Relaxed structures from a DFT study of these cases:
- tetrakis(dimethylamido)hafnium adsorbed on a full inhibitor layer of pivalic acid (bound by tBuCOOH + OH* → C5H9O2* + H2O; 3.3 per nm²) on amorphous HfO2 with 6.7 OH per nm²
- the reaction Hf(NMe2)4 → HfC8H24N4(H)* (in which the surface's O-H bond parts, with what it took from the surface in brackets; Hf(NMe2)4 = tetrakis(dimethylamido)hafnium) at a full inhibitor layer of pivalic acid (bound by tBuCOOH + OH* → C5H9O2* + H2O; 3.3 per nm²) on amorphous HfO2 with 6.7 OH per nm²
- the reaction [C5H9O2]* + Hf(NMe2)4 → NMe2* + [C5H9O2]Hf(NMe2)3* (Hf(NMe2)4 = tetrakis(dimethylamido)hafnium) at a full inhibitor layer of pivalic acid (bound by tBuCOOH + OH* → C5H9O2* + H2O; 3.3 per nm²) on amorphous HfO2 with 6.7 OH per nm²
- the reaction O-H* + Hf(NMe2)4 → O-Hf(NMe2)3* + HNMe2 (Hf(NMe2)4 = tetrakis(dimethylamido)hafnium) at a full inhibitor layer of pivalic acid (bound by tBuCOOH + OH* → C5H9O2* + H2O; 3.3 per nm²) on amorphous HfO2 with 6.7 OH per nm²
- tetrakis(dimethylamido)hafnium adsorbed on a full inhibitor layer of pivalic acid (bound by tBuCOOH + OH* → C5H9O2* + H2O; 3.3 per nm²), less one molecule per cell, on amorphous HfO2 with 6.7 OH per nm²
- the reaction Hf(NMe2)4 → HfC8H24N4(H)* (in which the surface's O-H bond parts, with what it took from the surface in brackets; Hf(NMe2)4 = tetrakis(dimethylamido)hafnium) at a full inhibitor layer of pivalic acid (bound by tBuCOOH + OH* → C5H9O2* + H2O; 3.3 per nm²), less one molecule per cell, on amorphous HfO2 with 6.7 OH per nm²
- the reaction [C5H9O2]* + Hf(NMe2)4 → NMe2* + [C5H9O2]Hf(NMe2)3* (Hf(NMe2)4 = tetrakis(dimethylamido)hafnium) at a full inhibitor layer of pivalic acid (bound by tBuCOOH + OH* → C5H9O2* + H2O; 3.3 per nm²), less one molecule per cell, on amorphous HfO2 with 6.7 OH per nm²
- the reaction O-H* + Hf(NMe2)4 → O-Hf(NMe2)3* + HNMe2 (Hf(NMe2)4 = tetrakis(dimethylamido)hafnium) at a full inhibitor layer of pivalic acid (bound by tBuCOOH + OH* → C5H9O2* + H2O; 3.3 per nm²), less one molecule per cell, on amorphous HfO2 with 6.7 OH per nm²

They can include metastable forms and reference structures, such as a clean host or a free molecule. Learned potentials proposed many of the starting structures, and made any amorphous part.

A slab (C15H38Hf28O66), relaxed in r2SCAN+rVV10 with the first 49 atoms held:
147
Lattice="11.0452 0 0 -0.3012 10.8186 0 0 0 30" pbc="T T F"
H 3.936 6.808 6
O 4.147 7.473 6.655
H 0.503 1.544 7.021
H 2.618 3.776 7.005
O 1.034 0.885 7.479
O 1.971 3.436 7.627
H 6.892 8.544 7.691
O 1.544 9.102 7.87
O 9.528 8.735 8.066
Hf 3.057 7.979 8.209
H 4.377 10.627 8.22
O 2.018 6.307 8.3
O 4.565 9.685 8.312
O 6.901 8.257 8.61
Hf -0.088 9.996 8.559
O 10.165 4.413 8.75
Hf 2.333 1.742 8.914
O 4.261 1.958 8.916
Hf 1.026 4.792 8.981
H 6.879 6.044 8.958
O 9.872 0.572 9.287
O 6.962 5.309 9.578
O 7.571 2.533 9.751
Hf 8.725 8.243 9.782
O 1.72 0.124 9.932
Hf 5.617 9.168 10.042
O 1.548 3.061 10.13
Hf 8.717 4.309 10.109
O 3.958 7.954 10.117
Hf 5.618 2.347 10.356
O 9.403 6.454 10.389
O 10.53 9.066 10.431
O 5.564 0.263 10.567
Hf 8.797 1.012 10.78
O 7.66 9.826 10.836
O 0.983 5.385 10.872
O 5.046 4.194 10.951
O 6.887 7.56 10.973
O 9.74 2.813 11.216
Hf 6.206 5.764 11.69
O 1.466 8.172 11.661
Hf 0.733 10.249 11.7
Hf -0.152 6.857 11.828
Hf 0.517 3.438 11.92
O 7.726 4.499 11.956
O 4.279 2.079 12.061
O 6.846 1.814 12.203
Hf 3.387 7.977 12.179
O 5.192 9.052 12.168
O 9.992 0.182 12.257
O 1.029 1.491 12.377
O 4.182 6.146 12.355
O 10.27 5.019 12.595
O 2.815 10.19 12.595
Hf 5.109 0.306 12.679
Hf 4.044 3.955 12.806
O 9.397 8.114 12.791
Hf 7.366 8.707 12.751
O 2.062 4.08 13.138
O 6.797 6.886 13.447
O 6.65 10.468 13.523
Hf 7.482 3.184 13.557
O 5.812 4.389 13.593
O 0.452 9.906 13.73
O 0.419 6.815 13.875
Hf 10.799 1.058 14.006
O -0.016 3.132 14.212
O 2.973 8.096 14.247
O 8.874 1.765 14.25
O 3.871 2.798 14.597
Hf 10.276 5.129 14.584
O 4.396 0.172 14.684
Hf 10.13 8.616 14.738
Hf 2.248 10.054 14.763
O 8.299 4.723 14.851
O 7.886 8.748 14.893
O 6.558 2.005 14.989
H 5.63 5.18 14.967
Hf 7.867 0.218 15.146
Hf 1.925 3.321 15.067
O 1.601 1.178 15.155
O 3.211 5.186 15.245
Hf 7.512 6.671 15.342
Hf 1.884 6.816 15.383
O 9.584 10.534 15.377
O 9.539 6.826 15.561
O 0.796 4.991 15.846
O 5.766 5.668 15.848
O 0.851 8.538 15.835
Hf 4.875 1.712 15.964
O 6.516 0.261 16.701
O 2.975 3.193 16.935
O 2.786 9.871 16.873
Hf 4.159 5.031 17.006
H 6.425 3.623 17.07
O 3.061 6.85 17.15
H 5.924 10.254 17.146
O 5.504 3.376 17.203
O 7.387 7.247 17.326
H 3.382 7.659 17.567
O 5.656 8.613 17.617
O 4.021 0.862 17.747
H 2.716 2.914 17.819
C 2.986 10.657 17.836
C 6.741 8.145 17.987
H 0.351 10.674 18.026
H 9.31 8.955 18.099
H 8.291 10.412 18.214
H 1.47 8.482 18.585
H 1.282 1.373 18.697
C 8.641 9.524 18.748
C 1.164 0.302 18.882
O 5.129 5.86 18.903
O 3.351 4.606 19.032
C 2.225 10.443 19.135
C 7.468 8.657 19.232
H 8.802 6.958 19.433
C 2.007 8.957 19.406
H 2.963 8.443 19.548
H 6.192 10.385 19.542
C 4.306 5.209 19.618
H 9.214 9.863 19.614
H 0.539 0.185 19.769
C 8.04 7.473 20.018
H 3.385 1.361 20.117
C 6.525 9.499 20.086
C 3.233 0.299 20.308
H 7.261 6.75 20.258
H 1.424 8.834 20.321
H 5.639 8.93 20.369
H 3.908 10.666 20.49
H 5.624 3.243 20.895
H 6.614 4.709 20.905
H 8.492 7.831 20.946
H 7.035 9.825 20.996
C 4.475 5.082 21.12
H 2.628 0.19 21.211
H 3.13 3.385 21.333
C 5.738 4.232 21.344
H 5.512 6.984 21.318
H 2.347 4.949 21.547
H 3.767 7.088 21.581
C 3.263 4.388 21.737
C 4.653 6.469 21.741
H 5.906 4.107 22.416
H 3.403 4.309 22.817
H 4.806 6.368 22.817

A slab (C23H62Hf29N4O66), relaxed in r2SCAN+rVV10 with the first 49 atoms held:
184
Lattice="11.0452 0 0 -0.3012 10.8186 0 0 0 32.5" pbc="T T F"
H 3.936 6.808 6
O 4.147 7.473 6.655
H 0.503 1.544 7.021
H 2.618 3.776 7.005
O 1.034 0.885 7.479
O 1.971 3.436 7.627
H 6.892 8.544 7.691
O 1.544 9.102 7.869
O 9.528 8.735 8.066
Hf 3.057 7.979 8.209
H 4.377 10.627 8.22
O 2.018 6.307 8.3
O 4.565 9.685 8.312
O 6.901 8.257 8.61
Hf -0.088 9.996 8.559
O 10.165 4.413 8.75
Hf 2.333 1.742 8.914
O 4.261 1.958 8.916
Hf 1.026 4.792 8.981
H 6.879 6.044 8.958
O 9.872 0.572 9.287
O 6.962 5.309 9.578
O 7.571 2.533 9.751
Hf 8.725 8.243 9.782
O 1.72 0.124 9.932
Hf 5.617 9.168 10.042
O 1.548 3.061 10.13
Hf 8.717 4.309 10.109
O 3.958 7.954 10.117
Hf 5.618 2.347 10.356
O 9.403 6.454 10.389
O 10.53 9.066 10.431
O 5.564 0.263 10.567
Hf 8.797 1.012 10.78
O 7.66 9.826 10.836
O 0.983 5.385 10.872
O 5.046 4.194 10.951
O 6.887 7.56 10.973
O 9.74 2.813 11.216
Hf 6.206 5.764 11.69
O 1.466 8.172 11.661
Hf 0.733 10.249 11.7
Hf -0.152 6.857 11.828
Hf 0.517 3.438 11.92
O 7.726 4.499 11.956
O 4.279 2.079 12.061
O 6.846 1.814 12.203
Hf 3.387 7.977 12.179
O 5.192 9.052 12.168
O 9.998 0.195 12.256
O 1.027 1.508 12.391
O 4.182 6.14 12.364
O 10.276 5.015 12.598
O 2.796 10.189 12.565
Hf 5.12 0.298 12.651
Hf 7.371 8.706 12.746
Hf 4.033 3.94 12.821
O 9.396 8.112 12.782
O 2.053 4.097 13.187
O 6.793 6.885 13.455
O 6.667 10.477 13.503
Hf 7.477 3.194 13.561
O 5.796 4.357 13.601
O 0.441 9.918 13.724
O 0.413 6.835 13.874
Hf 10.812 1.08 14.024
O 8.875 1.763 14.245
O 2.992 8.1 14.228
O -0.012 3.15 14.286
O 4.405 0.102 14.619
O 3.831 2.75 14.645
Hf 10.272 5.149 14.588
Hf 10.135 8.603 14.732
Hf 2.223 10.043 14.736
O 8.282 4.747 14.824
O 7.888 8.761 14.864
O 6.58 1.986 15.015
H 5.501 5.29 15.048
Hf 7.881 0.2 15.133
O 1.609 1.179 15.186
Hf 1.937 3.37 15.161
O 3.225 5.15 15.367
Hf 7.483 6.689 15.352
Hf 1.937 6.807 15.383
O 9.592 10.531 15.382
O 9.514 6.84 15.575
O 0.88 8.542 15.802
Hf 4.881 1.599 15.899
O 0.779 5.074 15.859
O 5.728 5.743 15.903
O 6.436 0.151 16.643
H 6.226 3.603 16.875
O 2.772 10.005 16.852
O 3.242 7.027 17.041
H 5.807 10.132 17.037
O 5.333 3.301 17.081
O 2.723 3.489 17.188
H 8.353 4.338 17.184
Hf 4.151 5.082 17.223
H 3.799 7.811 17.191
O 7.405 7.517 17.296
O 5.466 8.556 17.635
H 0.395 0.736 17.659
O 3.742 1.091 17.731
H 2.904 2.717 17.747
C 3.003 0.05 17.761
C 6.625 8.257 17.986
H 0.6 9.08 17.986
H 7.38 2.175 18.13
H 9.765 4.285 18.234
C 8.728 4.628 18.17
H 8.722 5.715 18.224
H 8.08 10.591 18.248
H 9.149 9.169 18.276
H 1.474 6.054 18.398
O 6.04 5.34 18.472
C 0.868 0.917 18.627
H 1.225 1.949 18.66
C 8.415 9.741 18.845
C 1.102 9.318 18.923
C 1.697 10.721 18.896
H 8.921 2.109 18.998
C 7.886 2.459 19.054
H 1.386 4.422 19.06
H 1.874 8.567 19.078
C 1.795 5.416 19.229
C 7.904 3.98 19.276
C 6.456 4.484 19.303
N 3.271 5.356 19.343
H 3.494 7.498 19.263
C 7.229 8.858 19.264
H 0.114 0.801 19.41
H 5.807 10.502 19.39
H 8.541 7.178 19.655
H 0.388 9.248 19.748
H 8.903 10.137 19.74
H 7.394 1.942 19.877
C 3.712 6.642 19.904
C 6.194 9.692 20.01
H 1.356 5.823 20.145
H 4.795 6.647 20.07
C 2.673 0.218 20.23
O 5.723 3.976 20.196
C 7.759 7.741 20.165
H 3.097 1.222 20.255
H 5.349 9.079 20.329
H 3.173 10.323 20.435
H 6.97 7.048 20.467
H 9.513 3.755 20.679
C 8.532 4.23 20.654
H 5.517 1.711 20.763
H 8.662 5.292 20.863
H 3.19 6.846 20.859
H 6.649 10.132 20.902
H 1.936 0.139 21.033
H 8.187 8.178 21.07
H 1.509 2.98 21.295
H 7.916 3.793 21.439
H 0.275 4.248 21.424
Hf 4.043 4.526 21.429
C 5.243 1.622 21.811
C 1.128 3.782 21.937
H 4.842 0.612 21.969
N 4.269 2.626 22.189
N 2.164 4.743 22.236
H 4.409 7.68 22.314
H 6.166 1.69 22.415
H 0.842 6.355 22.625
N 5.139 5.728 22.67
H 6.108 7.604 22.797
H 0.736 3.31 22.852
C 5.118 7.147 22.949
C 1.66 5.785 23.099
H 3.142 1.294 23.393
H 6.148 4.005 23.353
H 7.112 5.492 23.4
H 2.452 6.488 23.364
C 3.681 2.253 23.465
C 6.102 5.078 23.547
H 2.988 3.016 23.816
H 1.253 5.372 24.036
H 4.835 7.344 23.995
H 4.458 2.12 24.236
H 5.843 5.22 24.607

A slab (C23H62Hf29N4O66), relaxed in r2SCAN+rVV10 with the first 49 atoms held:
184
Lattice="11.0452 0 0 -0.3012 10.8186 0 0 0 32.5" pbc="T T F"
H 3.936 6.808 6
O 4.147 7.473 6.655
H 0.503 1.544 7.021
H 2.618 3.776 7.005
O 1.034 0.885 7.479
O 1.971 3.436 7.627
H 6.892 8.544 7.691
O 1.544 9.102 7.869
O 9.528 8.735 8.066
Hf 3.057 7.979 8.209
H 4.377 10.627 8.22
O 2.018 6.307 8.3
O 4.565 9.685 8.312
O 6.901 8.257 8.61
Hf -0.088 9.996 8.559
O 10.165 4.413 8.75
Hf 2.333 1.742 8.914
O 4.261 1.958 8.916
Hf 1.026 4.792 8.981
H 6.879 6.044 8.958
O 9.872 0.572 9.287
O 6.962 5.309 9.578
O 7.571 2.533 9.751
Hf 8.725 8.243 9.782
O 1.72 0.124 9.932
Hf 5.617 9.168 10.042
O 1.548 3.061 10.13
Hf 8.717 4.309 10.109
O 3.958 7.954 10.117
Hf 5.618 2.347 10.356
O 9.403 6.454 10.389
O 10.53 9.066 10.431
O 5.564 0.263 10.567
Hf 8.797 1.012 10.78
O 7.66 9.826 10.836
O 0.983 5.385 10.872
O 5.046 4.194 10.951
O 6.887 7.56 10.973
O 9.74 2.813 11.216
Hf 6.206 5.764 11.69
O 1.466 8.172 11.661
Hf 0.733 10.249 11.7
Hf -0.152 6.857 11.828
Hf 0.517 3.438 11.92
O 7.726 4.499 11.956
O 4.279 2.079 12.061
O 6.846 1.814 12.203
Hf 3.387 7.977 12.179
O 5.192 9.052 12.168
O 9.995 0.196 12.258
O 1.026 1.508 12.393
O 4.183 6.139 12.365
Hf 5.122 0.298 12.65
O 10.276 5.015 12.598
O 2.795 10.188 12.565
Hf 7.372 8.706 12.745
Hf 4.032 3.94 12.82
O 9.396 8.112 12.783
O 2.051 4.099 13.189
O 6.792 6.885 13.454
O 6.669 10.477 13.502
Hf 7.476 3.195 13.562
O 5.795 4.355 13.602
O 0.441 9.919 13.723
O 0.414 6.835 13.874
Hf 10.812 1.08 14.027
O 8.875 1.764 14.25
O 2.994 8.1 14.228
O -0.012 3.15 14.29
O 4.404 0.105 14.615
O 3.827 2.751 14.646
Hf 10.273 5.15 14.588
Hf 10.136 8.604 14.732
Hf 2.224 10.043 14.734
O 8.282 4.749 14.823
O 7.887 8.76 14.864
O 6.58 1.985 15.016
Hf 7.881 0.198 15.134
H 5.494 5.298 15.054
O 1.608 1.178 15.188
Hf 1.936 3.371 15.162
O 3.227 5.152 15.371
Hf 7.482 6.689 15.351
Hf 1.938 6.808 15.383
O 9.592 10.529 15.383
O 9.514 6.84 15.575
O 0.88 8.542 15.801
Hf 4.88 1.6 15.896
O 0.78 5.076 15.86
O 5.726 5.748 15.908
O 6.434 0.146 16.642
O 2.779 10.004 16.848
H 6.22 3.608 16.86
O 3.237 7.028 17.044
H 5.808 10.129 17.04
O 5.33 3.305 17.075
O 2.717 3.493 17.194
H 8.345 4.309 17.17
Hf 4.147 5.084 17.228
H 3.789 7.814 17.197
O 7.406 7.518 17.296
H 0.411 0.759 17.696
O 3.743 1.093 17.726
H 2.902 2.718 17.747
O 5.467 8.548 17.661
C 3.01 0.047 17.759
C 6.631 8.253 17.997
H 0.601 9.087 17.985
H 7.353 2.157 18.126
H 9.759 4.282 18.22
C 8.717 4.611 18.154
H 8.696 5.698 18.201
H 8.082 10.585 18.24
H 9.159 9.169 18.264
H 1.483 6.096 18.419
O 6.039 5.334 18.479
C 0.895 0.92 18.663
H 1.262 1.947 18.71
C 8.426 9.738 18.838
C 1.114 9.31 18.92
C 1.718 10.71 18.904
H 8.915 2.092 18.957
C 7.881 2.44 19.039
H 1.377 4.451 19.048
H 1.883 8.552 19.056
C 1.796 5.438 19.238
C 7.901 3.961 19.264
C 6.454 4.467 19.3
H 3.547 7.498 19.269
C 7.249 8.85 19.269
N 3.27 5.36 19.351
H 5.823 10.489 19.419
H 0.146 0.798 19.45
H 8.575 7.177 19.635
H 8.92 10.141 19.726
H 0.409 9.234 19.751
H 7.411 1.919 19.873
C 3.729 6.638 19.917
C 6.221 9.678 20.032
H 4.81 6.618 20.102
C 2.718 0.183 20.231
O 5.718 3.951 20.186
H 1.361 5.832 20.161
C 7.794 7.73 20.156
H 3.144 1.186 20.264
H 5.381 9.061 20.357
H 3.22 10.283 20.407
H 7.011 7.029 20.457
C 8.54 4.208 20.638
H 9.519 3.725 20.655
H 5.585 1.726 20.823
H 8.681 5.27 20.844
H 3.195 6.856 20.862
H 6.685 10.116 20.92
H 1.996 0.092 21.047
H 8.225 8.162 21.063
H 1.43 3.079 21.23
H 7.928 3.776 21.43
Hf 4.051 4.509 21.433
H 0.244 4.369 21.509
C 5.252 1.611 21.851
C 1.106 3.845 21.945
H 4.847 0.597 21.965
N 4.254 2.605 22.195
N 2.184 4.754 22.259
H 4.478 7.646 22.309
H 6.137 1.67 22.51
N 5.167 5.683 22.681
H 0.743 3.32 22.843
H 0.929 6.379 22.789
H 6.178 7.537 22.787
C 5.178 7.105 22.947
C 1.747 5.759 23.198
H 3.094 1.25 23.339
C 3.621 2.212 23.444
H 6.146 3.946 23.37
H 7.136 5.417 23.412
H 2.571 6.422 23.468
C 6.119 5.02 23.56
H 2.909 2.966 23.777
H 4.903 7.317 23.992
H 1.363 5.307 24.127
H 4.37 2.077 24.241
H 5.862 5.17 24.62
